Relaxed structures from a DFT study of OH adsorbed on GaN(0001), with NH2 on three in four of the top Ga atoms and NH3 on the rest

They can include metastable forms and reference structures, such as a clean host or a free molecule. Learned potentials proposed many of the starting structures, and made any amorphous part.

A slab (Ga48H37N60O, net moment 1 μB), relaxed in r2SCAN+rVV10 with the first 57 atoms held:
146
Lattice="11.0056 0 0 -5.5028 9.5311 0 0 0 29" pbc="T T F"
H 1.828 0.011 5
H -0.904 1.588 5
H 1.828 3.165 5
H 7.331 3.188 5
H 4.598 4.766 5
H 7.33 6.342 5
H 1.827 6.365 5
H -0.904 7.942 5
H 1.828 9.52 5
N 7.339 0.003 6.02
N 4.586 1.588 5.954
N 10.085 1.588 6.02
N 1.836 3.18 6.02
N 7.339 3.174 6.02
N -0.917 4.766 5.954
N 4.582 4.766 6.02
N -3.667 6.357 6.02
N 1.836 6.351 6.02
N -0.921 7.942 6.02
N 4.586 7.943 5.954
N -3.667 9.528 6.02
Ga 3.708 0.068 6.603
Ga 0.917 1.588 6.64
Ga 6.341 1.589 6.604
Ga 3.708 3.109 6.603
Ga -1.795 3.245 6.604
Ga 0.839 4.766 6.603
Ga 6.42 4.766 6.64
Ga -1.795 6.286 6.603
Ga 3.708 6.422 6.603
Ga 0.917 7.943 6.64
Ga 6.342 7.943 6.603
Ga 3.708 9.463 6.604
N 3.668 0 8.56
N 9.171 0 8.56
N 0.917 1.589 8.56
N 6.42 1.589 8.56
N -1.834 3.177 8.56
N 3.668 3.177 8.56
N 0.917 4.766 8.56
N 6.42 4.766 8.56
N -1.834 6.354 8.56
N 3.668 6.354 8.56
N -4.586 7.943 8.56
N 0.917 7.943 8.56
Ga 1.834 0 9.198
Ga 7.337 0 9.198
Ga -0.917 1.589 9.198
Ga 4.586 1.589 9.198
Ga 1.834 3.177 9.198
Ga 7.337 3.177 9.198
Ga -0.917 4.766 9.198
Ga 4.586 4.766 9.198
Ga -3.668 6.354 9.198
Ga 1.834 6.354 9.198
Ga -0.917 7.943 9.198
Ga 4.586 7.943 9.198
N 1.833 0.003 11.141
N -0.912 1.588 11.138
N 4.587 1.591 11.143
N 1.829 3.173 11.138
N 7.337 3.183 11.14
N -0.92 4.765 11.147
N 4.592 4.768 11.139
N 1.831 6.356 11.137
N 7.336 6.352 11.144
N -0.916 7.94 11.143
N 4.588 7.941 11.147
N 1.832 9.529 11.135
Ga 3.667 0 11.777
Ga 9.169 0.004 11.779
Ga 0.917 1.587 11.805
Ga 6.427 1.591 11.779
Ga 3.664 3.186 11.778
Ga 9.171 3.17 11.79
Ga 0.918 4.764 11.785
Ga 6.421 4.767 11.808
Ga 3.664 6.349 11.783
Ga -1.839 6.353 11.793
Ga -4.58 7.944 11.793
Ga 0.919 7.943 11.791
N 3.671 0.007 13.724
N 9.164 0.003 13.718
N 0.919 1.585 13.745
N 6.43 1.591 13.72
N 3.662 3.19 13.715
N 9.174 3.165 13.732
N 0.917 4.765 13.726
N 6.42 4.768 13.748
N 3.653 6.348 13.727
N -1.84 6.356 13.748
N 0.92 7.946 13.729
N -4.58 7.95 13.741
Ga 4.592 1.607 14.282
Ga -0.916 4.763 14.321
Ga 4.577 7.94 14.289
Ga 1.844 0.011 14.407
Ga 7.334 0 14.39
Ga 10.095 1.575 14.401
Ga 1.831 3.177 14.397
Ga 7.339 3.182 14.395
Ga 4.584 4.767 14.398
Ga 1.82 6.357 14.392
Ga 7.324 6.356 14.425
Ga -0.915 7.947 14.358
N 7.244 0.036 16.308
N 2.066 0.127 16.302
N 10.133 1.377 16.31
N 4.62 1.72 16.276
N 1.731 3.182 16.307
N 7.451 3.205 16.308
N -0.926 4.566 16.3
N 4.595 4.678 16.311
N 1.811 6.421 16.313
N 7.154 6.378 16.321
N 4.557 7.926 16.282
N -0.899 8.013 16.29
H 4.636 2.73 16.527
H -1.779 4.019 16.529
H -0.073 4.031 16.547
H -0.26 8.775 16.549
H 5.46 1.246 16.627
H 3.764 1.282 16.637
H 1.86 2.209 16.593
H 5.38 5.249 16.627
H 0.958 6.881 16.633
H 5.388 7.405 16.602
H 3.699 7.459 16.602
H 4.575 8.916 16.588
H -2.771 8.962 16.635
H 8.095 0.454 16.676
H -0.031 1.813 16.675
H 9.386 1.917 16.739
H 7.346 2.264 16.674
H 2.534 3.652 16.715
H 6.66 3.704 16.705
H 3.785 5.16 16.694
H 1.719 5.482 16.693
H -3.313 7.126 16.741
H 1.797 8.613 16.656
H 1.22 0 16.848
H 7.524 5.538 16.758
H -0.956 5.402 16.888
H -1.283 7.186 17.771
O -1.475 6.517 18.483
H -0.91 6.751 19.223

A slab (Ga48H37N60O, net moment 1 μB), relaxed in r2SCAN+rVV10 with the first 57 atoms held:
146
Lattice="11.0056 0 0 -5.5028 9.5311 0 0 0 29" pbc="T T F"
H 1.828 0.011 5
H -0.904 1.588 5
H 1.828 3.165 5
H 7.331 3.188 5
H 4.598 4.766 5
H 7.33 6.342 5
H 1.827 6.365 5
H -0.904 7.942 5
H 1.828 9.52 5
N 7.339 0.003 6.02
N 4.586 1.588 5.954
N 10.085 1.588 6.02
N 1.836 3.18 6.02
N 7.339 3.174 6.02
N -0.917 4.766 5.954
N 4.582 4.766 6.02
N -3.667 6.357 6.02
N 1.836 6.351 6.02
N -0.921 7.942 6.02
N 4.586 7.943 5.954
N -3.667 9.528 6.02
Ga 3.708 0.068 6.603
Ga 0.917 1.588 6.64
Ga 6.341 1.589 6.604
Ga 3.708 3.109 6.603
Ga -1.795 3.245 6.604
Ga 0.839 4.766 6.603
Ga 6.42 4.766 6.64
Ga -1.795 6.286 6.603
Ga 3.708 6.422 6.603
Ga 0.917 7.943 6.64
Ga 6.342 7.943 6.603
Ga 3.708 9.463 6.604
N 3.668 0 8.56
N 9.171 0 8.56
N 0.917 1.589 8.56
N 6.42 1.589 8.56
N -1.834 3.177 8.56
N 3.668 3.177 8.56
N 0.917 4.766 8.56
N 6.42 4.766 8.56
N -1.834 6.354 8.56
N 3.668 6.354 8.56
N -4.586 7.943 8.56
N 0.917 7.943 8.56
Ga 1.834 0 9.198
Ga 7.337 0 9.198
Ga -0.917 1.589 9.198
Ga 4.586 1.589 9.198
Ga 1.834 3.177 9.198
Ga 7.337 3.177 9.198
Ga -0.917 4.766 9.198
Ga 4.586 4.766 9.198
Ga -3.668 6.354 9.198
Ga 1.834 6.354 9.198
Ga -0.917 7.943 9.198
Ga 4.586 7.943 9.198
N 1.833 0.004 11.143
N -0.914 1.587 11.142
N 4.583 1.586 11.143
N 1.828 3.174 11.137
N 7.34 3.182 11.14
N -0.918 4.765 11.147
N 4.591 4.766 11.133
N -3.669 6.355 11.142
N 1.833 6.361 11.136
N -0.914 7.938 11.143
N 4.588 7.947 11.148
N 1.831 9.528 11.138
Ga 9.164 0.005 11.791
Ga 0.916 1.588 11.807
Ga 6.423 1.59 11.772
Ga -1.83 3.171 11.789
Ga 3.663 3.183 11.771
Ga 0.923 4.77 11.784
Ga 6.42 4.769 11.793
Ga -1.837 6.354 11.793
Ga 3.668 6.351 11.776
Ga -4.58 7.946 11.792
Ga 0.917 7.943 11.805
Ga -1.836 9.522 11.787
N 9.152 0.004 13.736
N 0.916 1.587 13.746
N 6.418 1.593 13.715
N 3.662 3.187 13.707
N 9.176 3.163 13.742
N 0.926 4.775 13.722
N 6.42 4.769 13.73
N -1.843 6.345 13.743
N 3.672 6.346 13.712
N -4.578 7.949 13.745
N 0.917 7.944 13.742
N -1.829 9.517 13.735
Ga 4.577 1.596 14.277
Ga -0.911 4.755 14.315
Ga 4.579 7.941 14.291
Ga 1.845 0.012 14.407
Ga 7.313 0.004 14.407
Ga 10.095 1.57 14.423
Ga 1.833 3.181 14.385
Ga 7.338 3.178 14.354
Ga 4.585 4.762 14.387
Ga 1.846 6.363 14.394
Ga 7.326 6.351 14.402
Ga -0.911 7.925 14.406
N 7.059 0.14 16.296
N 1.971 0.17 16.306
N 10.157 1.392 16.32
N 4.526 1.657 16.265
N 1.751 3.241 16.296
N 7.314 3.153 16.286
N 4.633 4.658 16.301
N -0.697 4.776 16.291
N 7.144 6.338 16.308
N 1.979 6.514 16.301
N -0.819 7.737 16.301
N 4.507 7.947 16.278
H 0.188 4.253 16.49
H 3.609 7.483 16.537
H 5.332 1.116 16.61
H 3.635 1.231 16.558
H 1.797 2.277 16.625
H 4.559 2.647 16.561
H 6.367 3.442 16.565
H 5.443 5.222 16.575
H -0.575 5.766 16.55
H 1.118 6.969 16.607
H 5.291 7.407 16.647
H 4.548 8.934 16.586
H 7.469 0.999 16.656
H 9.278 1.67 16.744
H -0.169 2.027 16.729
H 2.592 3.665 16.676
H 3.851 5.164 16.706
H 1.937 5.603 16.748
H -3.605 7.218 16.738
H 1.072 0.212 16.776
H 7.656 5.61 16.797
H -1.695 7.557 16.773
H -0.345 8.511 16.756
H 1.968 8.911 16.828
H -2.96 8.998 16.756
H -1.418 4.38 16.895
H 8.134 3.315 17.8
O 8.748 3.603 18.529
H 8.185 3.887 19.253

A slab (Ga48H37N60O, net moment 1 μB), relaxed in r2SCAN+rVV10 with the first 57 atoms held:
146
Lattice="11.0056 0 0 -5.5028 9.5311 0 0 0 29" pbc="T T F"
H 1.828 0.011 5
H -0.904 1.588 5
H 1.828 3.165 5
H 7.331 3.188 5
H 4.598 4.766 5
H 7.33 6.342 5
H 1.827 6.365 5
H -0.904 7.942 5
H 1.828 9.52 5
N 7.339 0.003 6.02
N 4.586 1.588 5.954
N 10.085 1.588 6.02
N 1.836 3.18 6.02
N 7.339 3.174 6.02
N -0.917 4.766 5.954
N 4.582 4.766 6.02
N -3.667 6.357 6.02
N 1.836 6.351 6.02
N -0.921 7.942 6.02
N 4.586 7.943 5.954
N -3.667 9.528 6.02
Ga 3.708 0.068 6.603
Ga 0.917 1.588 6.64
Ga 6.341 1.589 6.604
Ga 3.708 3.109 6.603
Ga -1.795 3.245 6.604
Ga 0.839 4.766 6.603
Ga 6.42 4.766 6.64
Ga -1.795 6.286 6.603
Ga 3.708 6.422 6.603
Ga 0.917 7.943 6.64
Ga 6.342 7.943 6.603
Ga 3.708 9.463 6.604
N 3.668 0 8.56
N 9.171 0 8.56
N 0.917 1.589 8.56
N 6.42 1.589 8.56
N -1.834 3.177 8.56
N 3.668 3.177 8.56
N 0.917 4.766 8.56
N 6.42 4.766 8.56
N -1.834 6.354 8.56
N 3.668 6.354 8.56
N -4.586 7.943 8.56
N 0.917 7.943 8.56
Ga 1.834 0 9.198
Ga 7.337 0 9.198
Ga -0.917 1.589 9.198
Ga 4.586 1.589 9.198
Ga 1.834 3.177 9.198
Ga 7.337 3.177 9.198
Ga -0.917 4.766 9.198
Ga 4.586 4.766 9.198
Ga -3.668 6.354 9.198
Ga 1.834 6.354 9.198
Ga -0.917 7.943 9.198
Ga 4.586 7.943 9.198
N 1.834 0.008 11.141
N -0.914 1.59 11.138
N 4.584 1.581 11.148
N 1.836 3.173 11.143
N 7.334 3.176 11.135
N -0.915 4.764 11.146
N 4.586 4.758 11.141
N -3.666 6.362 11.131
N 1.834 6.361 11.141
N -0.912 7.945 11.143
N 4.585 7.942 11.144
N 1.827 9.53 11.141
Ga 9.164 0.006 11.778
Ga 0.916 1.59 11.806
Ga 6.416 1.587 11.797
Ga 3.668 3.164 11.795
Ga 9.166 3.172 11.78
Ga 0.927 4.767 11.782
Ga 6.429 4.773 11.767
Ga 3.668 6.349 11.775
Ga -1.833 6.36 11.779
Ga 0.916 7.945 11.81
Ga -4.581 7.951 11.782
Ga -1.837 9.526 11.808
N 9.165 0.006 13.715
N 0.91 1.595 13.745
N 6.421 1.594 13.74
N 9.153 3.172 13.729
N 0.93 4.772 13.723
N 6.436 4.786 13.693
N 3.68 6.339 13.728
N -1.835 6.35 13.721
N -4.583 7.953 13.726
N 3.669 3.162 13.75
N 0.922 7.94 13.751
N -1.841 9.514 13.752
Ga 4.607 4.74 14.309
Ga -0.913 4.758 14.275
Ga 4.586 7.95 14.283
Ga 1.836 0.009 14.412
Ga 7.335 0.003 14.408
Ga 4.588 1.572 14.416
Ga 10.084 1.585 14.395
Ga 1.828 3.179 14.408
Ga 7.311 3.192 14.357
Ga -3.665 6.367 14.378
Ga 1.844 6.359 14.401
Ga -0.91 7.924 14.416
N 4.886 4.777 16.224
N 7.25 0.009 16.31
N 4.637 1.402 16.328
N 10.018 1.503 16.311
N 1.631 3.198 16.305
N 7.226 3.308 16.274
N -0.822 4.739 16.27
N 7.199 6.446 16.292
N 2.041 6.457 16.3
N -0.84 7.669 16.316
N 4.485 8.005 16.278
N -3.788 9.402 16.32
H 4.064 0.586 16.515
H 5.576 1.012 16.511
H 0.056 4.223 16.513
H 5.616 5.452 16.521
H -3.742 7.451 16.517
H 3.607 7.507 16.532
H 0.814 0.209 16.646
H 9.178 1.992 16.621
H 1.762 2.248 16.642
H -0.784 5.735 16.568
H 1.865 8.587 16.643
H 4.429 8.998 16.557
H 8.014 0.526 16.73
H -0.223 2.058 16.69
H 7.119 4.206 16.726
H -1.615 4.252 16.682
H 2.454 5.622 16.701
H 5.288 7.566 16.725
H -1.743 7.876 16.733
H -0.188 8.333 16.728
H 6.712 2.609 16.796
H 2.341 3.709 16.818
H -3.017 6.029 16.773
H 1.146 6.58 16.766
H 2.394 0.389 16.863
H 4.532 4.197 16.998
H 4.229 2.371 17.556
O 3.939 3.054 18.268
H 4.471 2.88 19.048

A slab (Ga48H37N60O, net moment 1 μB), relaxed in r2SCAN+rVV10 with the first 57 atoms held:
146
Lattice="11.0056 0 0 -5.5028 9.5311 0 0 0 29" pbc="T T F"
H 1.828 0.011 5
H -0.904 1.588 5
H 1.828 3.165 5
H 7.331 3.188 5
H 4.598 4.766 5
H 7.33 6.342 5
H 1.827 6.365 5
H -0.904 7.942 5
H 1.828 9.52 5
N 7.339 0.003 6.02
N 4.586 1.588 5.954
N 10.085 1.588 6.02
N 1.836 3.18 6.02
N 7.339 3.174 6.02
N -0.917 4.766 5.954
N 4.582 4.766 6.02
N -3.667 6.357 6.02
N 1.836 6.351 6.02
N -0.921 7.942 6.02
N 4.586 7.943 5.954
N -3.667 9.528 6.02
Ga 3.708 0.068 6.603
Ga 0.917 1.588 6.64
Ga 6.341 1.589 6.604
Ga 3.708 3.109 6.603
Ga -1.795 3.245 6.604
Ga 0.839 4.766 6.603
Ga 6.42 4.766 6.64
Ga -1.795 6.286 6.603
Ga 3.708 6.422 6.603
Ga 0.917 7.943 6.64
Ga 6.342 7.943 6.603
Ga 3.708 9.463 6.604
N 3.668 0 8.56
N 9.171 0 8.56
N 0.917 1.589 8.56
N 6.42 1.589 8.56
N -1.834 3.177 8.56
N 3.668 3.177 8.56
N 0.917 4.766 8.56
N 6.42 4.766 8.56
N -1.834 6.354 8.56
N 3.668 6.354 8.56
N -4.586 7.943 8.56
N 0.917 7.943 8.56
Ga 1.834 0 9.198
Ga 7.337 0 9.198
Ga -0.917 1.589 9.198
Ga 4.586 1.589 9.198
Ga 1.834 3.177 9.198
Ga 7.337 3.177 9.198
Ga -0.917 4.766 9.198
Ga 4.586 4.766 9.198
Ga -3.668 6.354 9.198
Ga 1.834 6.354 9.198
Ga -0.917 7.943 9.198
Ga 4.586 7.943 9.198
N 1.836 0.003 11.143
N -0.914 1.588 11.135
N 4.587 1.586 11.147
N 1.835 3.174 11.137
N 7.335 3.182 11.138
N -0.917 4.768 11.147
N 4.592 4.763 11.138
N 1.829 6.358 11.139
N 7.335 6.351 11.141
N -0.915 7.942 11.144
N 4.583 7.942 11.143
N 1.829 9.528 11.14
Ga 9.165 0.005 11.779
Ga 0.916 1.591 11.791
Ga 6.426 1.592 11.789
Ga 3.669 3.179 11.785
Ga 9.169 3.173 11.779
Ga 0.924 4.764 11.783
Ga 6.421 4.766 11.806
Ga 3.664 6.346 11.778
Ga -1.839 6.359 11.793
Ga -4.585 7.941 11.777
Ga 0.915 7.943 11.808
Ga -1.831 9.528 11.793
N 9.164 0.008 13.72
N 0.913 1.59 13.729
N 6.429 1.597 13.732
N 3.669 3.178 13.726
N 9.172 3.169 13.718
N 0.93 4.756 13.727
N 6.422 4.769 13.745
N 3.66 6.342 13.715
N -1.844 6.355 13.741
N 0.915 7.942 13.748
N 6.412 7.942 13.725
N -1.833 9.525 13.748
Ga 4.588 1.591 14.32
Ga -0.911 4.76 14.289
Ga 4.567 7.939 14.283
Ga 1.83 0 14.357
Ga 7.332 -0.001 14.395
Ga -0.916 1.586 14.39
Ga 1.838 3.164 14.392
Ga 7.346 3.19 14.401
Ga 4.587 4.763 14.397
Ga 1.833 6.352 14.398
Ga 7.323 6.357 14.407
Ga -0.912 7.93 14.425
N 7.254 0.084 16.307
N 10.102 1.49 16.308
N 4.763 1.679 16.3
N 1.786 3.123 16.313
N 7.497 3.321 16.31
N -0.889 4.748 16.282
N 4.632 4.673 16.307
N 1.905 6.406 16.311
N 7.11 6.491 16.303
N -0.847 7.771 16.32
N 4.454 7.907 16.276
N -3.741 9.511 16.289
H 0.783 0.157 16.549
H 5.664 1.214 16.527
H 4.798 2.685 16.548
H 3.571 7.416 16.527
H 1.812 2.154 16.632
H -0.056 4.238 16.602
H -1.755 4.269 16.588
H 5.41 5.272 16.593
H -0.853 5.729 16.602
H 1.017 6.8 16.627
H -3.627 7.416 16.636
H 5.261 7.386 16.637
H 4.445 8.872 16.627
H 8.122 0.463 16.675
H -0.106 2.017 16.656
H 9.314 2.017 16.675
H 7.402 2.404 16.739
H 2.645 3.513 16.695
H 6.698 3.832 16.675
H 3.823 5.134 16.715
H 1.892 5.463 16.694
H -1.766 7.857 16.739
H 1.713 8.68 16.704
H -3.363 5.823 16.848
H -0.309 8.512 16.76
H 4.055 1.234 16.887
H 2.673 0.054 17.768
O 3.347 0.221 18.481
H 2.862 0.593 19.221

A slab (Ga48H37N60O, net moment 1 μB), relaxed in r2SCAN+rVV10 with the first 57 atoms held:
146
Lattice="11.0056 0 0 -5.5028 9.5311 0 0 0 29" pbc="T T F"
H 1.828 0.011 5
H -0.904 1.588 5
H 1.828 3.165 5
H 7.331 3.188 5
H 4.598 4.766 5
H 7.33 6.342 5
H 1.827 6.365 5
H -0.904 7.942 5
H 1.828 9.52 5
N 7.339 0.003 6.02
N 4.586 1.588 5.954
N 10.085 1.588 6.02
N 1.836 3.18 6.02
N 7.339 3.174 6.02
N -0.917 4.766 5.954
N 4.582 4.766 6.02
N -3.667 6.357 6.02
N 1.836 6.351 6.02
N -0.921 7.942 6.02
N 4.586 7.943 5.954
N -3.667 9.528 6.02
Ga 3.708 0.068 6.603
Ga 0.917 1.588 6.64
Ga 6.341 1.589 6.604
Ga 3.708 3.109 6.603
Ga -1.795 3.245 6.604
Ga 0.839 4.766 6.603
Ga 6.42 4.766 6.64
Ga -1.795 6.286 6.603
Ga 3.708 6.422 6.603
Ga 0.917 7.943 6.64
Ga 6.342 7.943 6.603
Ga 3.708 9.463 6.604
N 3.668 0 8.56
N 9.171 0 8.56
N 0.917 1.589 8.56
N 6.42 1.589 8.56
N -1.834 3.177 8.56
N 3.668 3.177 8.56
N 0.917 4.766 8.56
N 6.42 4.766 8.56
N -1.834 6.354 8.56
N 3.668 6.354 8.56
N -4.586 7.943 8.56
N 0.917 7.943 8.56
Ga 1.834 0 9.198
Ga 7.337 0 9.198
Ga -0.917 1.589 9.198
Ga 4.586 1.589 9.198
Ga 1.834 3.177 9.198
Ga 7.337 3.177 9.198
Ga -0.917 4.766 9.198
Ga 4.586 4.766 9.198
Ga -3.668 6.354 9.198
Ga 1.834 6.354 9.198
Ga -0.917 7.943 9.198
Ga 4.586 7.943 9.198
N 1.836 0.003 11.148
N -0.914 1.587 11.136
N 4.587 1.587 11.145
N 1.833 3.174 11.135
N 7.337 3.181 11.139
N -0.92 4.766 11.146
N 4.593 4.763 11.136
N 1.83 6.361 11.135
N 7.335 6.352 11.145
N -0.916 7.941 11.145
N 4.586 7.943 11.145
N 1.829 9.53 11.138
Ga 9.164 0.005 11.781
Ga 0.914 1.594 11.794
Ga 6.425 1.593 11.79
Ga 3.667 3.179 11.783
Ga 9.171 3.169 11.785
Ga 0.923 4.768 11.777
Ga 6.421 4.763 11.805
Ga 3.665 6.346 11.774
Ga -1.838 6.356 11.794
Ga -4.583 7.942 11.783
Ga 0.917 7.945 11.804
Ga -1.828 9.53 11.79
N 9.159 0.004 13.72
N 0.913 1.593 13.735
N 6.425 1.599 13.729
N 3.664 3.181 13.719
N 9.177 3.16 13.727
N 0.928 4.766 13.711
N 6.424 4.766 13.742
N 3.662 6.342 13.708
N -1.842 6.351 13.749
N -4.588 7.947 13.742
N 0.913 7.946 13.743
N -1.827 9.528 13.75
Ga 1.836 0.021 14.339
Ga 4.587 1.603 14.326
Ga -0.904 4.753 14.292
Ga 4.563 7.936 14.283
Ga 7.325 0.003 14.4
Ga 10.092 1.574 14.404
Ga 1.836 3.178 14.398
Ga 7.346 3.186 14.404
Ga 4.584 4.762 14.392
Ga 1.835 6.354 14.392
Ga 7.323 6.351 14.408
Ga -0.909 7.929 14.41
N 7.216 0.086 16.31
N 10.124 1.38 16.314
N 4.709 1.715 16.299
N 1.728 3.241 16.294
N 7.502 3.278 16.315
N -0.828 4.651 16.279
N 4.643 4.674 16.297
N 1.907 6.442 16.301
N 7.135 6.353 16.312
N -0.854 7.758 16.313
N 4.449 7.91 16.272
N -3.605 9.514 16.274
H 4.774 2.729 16.52
H 0.034 4.109 16.519
H 3.55 7.442 16.52
H 5.587 1.235 16.564
H -1.689 4.178 16.598
H 5.429 5.265 16.576
H 1.015 6.855 16.585
H 5.231 7.367 16.645
H -2.854 8.943 16.636
H 4.467 8.891 16.593
H 8.099 0.418 16.688
H -0.02 1.761 16.694
H 9.405 1.959 16.738
H 1.786 2.315 16.715
H 7.437 2.339 16.7
H 2.556 3.683 16.683
H 6.676 3.737 16.691
H 3.839 5.126 16.723
H 1.872 5.508 16.702
H -0.75 5.59 16.669
H -1.714 7.409 16.716
H 1.625 8.681 16.694
H 7.598 5.585 16.787
H -3.604 7.211 16.773
H -0.557 8.567 16.847
H -4.451 9.385 16.812
H 3.934 1.348 16.876
O 2.627 1.146 18.096
H 2.438 0.402 18.682

A slab (Ga48H37N60O, net moment 1 μB), relaxed in r2SCAN+rVV10 with the first 57 atoms held:
146
Lattice="11.0056 0 0 -5.5028 9.5311 0 0 0 29" pbc="T T F"
H 1.828 0.011 5
H -0.904 1.588 5
H 1.828 3.165 5
H 7.331 3.188 5
H 4.598 4.766 5
H 7.33 6.342 5
H 1.827 6.365 5
H -0.904 7.942 5
H 1.828 9.52 5
N 7.339 0.003 6.02
N 4.586 1.588 5.954
N 10.085 1.588 6.02
N 1.836 3.18 6.02
N 7.339 3.174 6.02
N -0.917 4.766 5.954
N 4.582 4.766 6.02
N -3.667 6.357 6.02
N 1.836 6.351 6.02
N -0.921 7.942 6.02
N 4.586 7.943 5.954
N -3.667 9.528 6.02
Ga 3.708 0.068 6.603
Ga 0.917 1.588 6.64
Ga 6.341 1.589 6.604
Ga 3.708 3.109 6.603
Ga -1.795 3.245 6.604
Ga 0.839 4.766 6.603
Ga 6.42 4.766 6.64
Ga -1.795 6.286 6.603
Ga 3.708 6.422 6.603
Ga 0.917 7.943 6.64
Ga 6.342 7.943 6.603
Ga 3.708 9.463 6.604
N 3.668 0 8.56
N 9.171 0 8.56
N 0.917 1.589 8.56
N 6.42 1.589 8.56
N -1.834 3.177 8.56
N 3.668 3.177 8.56
N 0.917 4.766 8.56
N 6.42 4.766 8.56
N -1.834 6.354 8.56
N 3.668 6.354 8.56
N -4.586 7.943 8.56
N 0.917 7.943 8.56
Ga 1.834 0 9.198
Ga 7.337 0 9.198
Ga -0.917 1.589 9.198
Ga 4.586 1.589 9.198
Ga 1.834 3.177 9.198
Ga 7.337 3.177 9.198
Ga -0.917 4.766 9.198
Ga 4.586 4.766 9.198
Ga -3.668 6.354 9.198
Ga 1.834 6.354 9.198
Ga -0.917 7.943 9.198
Ga 4.586 7.943 9.198
N 1.835 0.004 11.142
N -0.911 1.588 11.139
N 4.586 1.589 11.147
N 1.83 3.173 11.138
N 7.335 3.181 11.14
N -0.919 4.763 11.144
N 4.591 4.768 11.139
N 1.83 6.359 11.138
N 7.333 6.351 11.14
N -0.915 7.942 11.14
N 4.588 7.943 11.146
N 1.832 9.528 11.139
Ga 9.17 0.004 11.781
Ga 0.918 1.588 11.806
Ga 6.426 1.589 11.785
Ga 3.664 3.184 11.779
Ga 9.169 3.17 11.785
Ga 0.92 4.765 11.781
Ga 6.421 4.766 11.806
Ga -1.838 6.355 11.783
Ga 3.664 6.351 11.781
Ga -4.578 7.945 11.788
Ga 0.915 7.943 11.799
Ga -1.834 9.527 11.786
N 9.167 0.004 13.722
N 0.92 1.587 13.747
N 6.428 1.589 13.731
N 3.662 3.191 13.717
N 9.167 3.163 13.728
N 0.92 4.767 13.721
N 6.421 4.766 13.747
N -1.839 6.356 13.723
N 3.658 6.353 13.724
N -4.574 7.949 13.734
N 0.916 7.946 13.741
N -1.827 9.529 13.736
Ga 4.587 1.603 14.291
Ga -0.92 4.761 14.294
Ga 4.585 7.943 14.286
Ga 1.845 0.01 14.407
Ga 7.332 0 14.393
Ga -0.91 1.581 14.4
Ga 1.829 3.182 14.399
Ga 7.337 3.182 14.403
Ga 4.586 4.77 14.391
Ga 1.827 6.357 14.395
Ga 7.335 6.355 14.406
Ga -0.916 7.938 14.39
N 2.023 0.141 16.305
N 10.122 1.434 16.314
N 4.544 1.728 16.271
N 1.721 3.216 16.311
N 7.42 3.213 16.319
N -0.931 4.702 16.284
N 4.595 4.699 16.306
N 1.849 6.429 16.314
N 7.213 6.369 16.316
N -0.916 7.669 16.297
N 4.623 7.924 16.283
N 1.842 9.493 16.32
H 4.553 2.735 16.526
H 8.233 0.357 16.623
H 3.676 1.286 16.606
H 1.829 2.248 16.619
H -1.78 4.198 16.582
H -0.079 4.204 16.589
H 5.385 5.251 16.64
H -0.943 5.671 16.633
H 0.969 6.856 16.619
H 3.785 7.438 16.626
H 5.479 7.424 16.578
H 1.933 8.505 16.56
H 4.628 8.906 16.601
H 5.341 1.27 16.706
H -0.059 1.911 16.668
H 9.359 1.973 16.717
H 7.395 2.265 16.686
H 6.569 3.626 16.694
H 2.537 3.671 16.71
H 3.791 5.192 16.684
H 7.446 5.446 16.675
H 1.786 5.49 16.7
H -3.082 6.975 16.72
H -2.934 8.913 16.699
H 1.139 0.133 16.804
H -0.766 8.498 16.883
H 6.368 0.085 17.873
O 5.672 0.177 18.568
H 0.459 9.166 19.304
